Relaxed crystal structures

TiPdSn (F-43m), relaxed in r2SCAN:
{"group": "F-43m", "cell": {"a": 6.17}, "sites": [["Ti", "4a", 0, 0, 0], ["Sn", "4b", 0.5, 0.5, 0.5], ["Pd", "4c", 0.25, 0.25, 0.25]]}

ThPdSn (F-43m), relaxed in r2SCAN:
{"group": "F-43m", "cell": {"a": 6.779}, "sites": [["Th", "4a", 0, 0, 0], ["Sn", "4b", 0.5, 0.5, 0.5], ["Pd", "4c", 0.25, 0.25, 0.25]]}

ThPdSn (Pnma), no spin, relaxed in r2SCAN:
{"group": "Pnma", "cell": {"a": 7.566, "b": 4.692, "c": 8.018}, "sites": [["Th", "4c", 0.0109, 0.25, 0.7062], ["Pd", "4c", 0.3033, 0.25, 0.4181], ["Sn", "4c", 0.2011, 0.25, 0.0906]]}

Nb4Pd5Sn5 (I-4), relaxed in r2SCAN:
{"group": "I-4", "cell": {"a": 9.803, "c": 6.206}, "sites": [["Nb", "8g", 0.4001, 0.2004, 0.0024], ["Sn", "2b", 0, 0, 0.5], ["Sn", "8g", 0.4102, 0.2153, 0.5079], ["Pd", "2c", 0, 0.5, 0.25], ["Pd", "8g", 0.2128, 0.1061, 0.2707]]}

NaPdSn (I-42m), relaxed in r2SCAN:
{"group": "I-42m", "cell": {"a": 8.474, "c": 7.997}, "sites": [["Na", "8g", 0.2995, 0, 0.5], ["Pd", "8i", 0.1778, 0.1778, 0.1815], ["Sn", "8i", 0.8658, 0.8658, 0.8526]]}

CsPdSn (I-42m), relaxed in r2SCAN:
{"group": "I-42m", "cell": {"a": 9.601, "c": 8.963}, "sites": [["Cs", "8g", 0.3021, 0, 0.5], ["Pd", "8i", 0.1489, 0.1489, 0.1588], ["Sn", "8i", 0.8746, 0.8746, 0.8639]]}

HfPdSn (F-43m), relaxed in r2SCAN:
{"group": "F-43m", "cell": {"a": 6.323}, "sites": [["Hf", "4a", 0, 0, 0], ["Sn", "4b", 0.5, 0.5, 0.5], ["Pd", "4c", 0.25, 0.25, 0.25]]}

TiPdSn (P63/mmc), relaxed in r2SCAN:
{"group": "P6_3/mmc", "cell": {"a": 4.568, "c": 5.876}, "sites": [["Ti", "2a", 0, 0, 0], ["Pd", "2c", "1/3", "2/3", 0.25], ["Sn", "2d", "1/3", "2/3", 0.75]]}

TiPdSn (P-62m), relaxed in r2SCAN:
{"group": "P-62m", "cell": {"a": 7.649, "c": 3.136}, "sites": [["Ti", "3g", 0.6292, 0, 0.5], ["Sn", "3f", 0.2945, 0, 0], ["Pd", "2c", "1/3", "2/3", 0], ["Pd", "1b", 0, 0, 0.5]]}
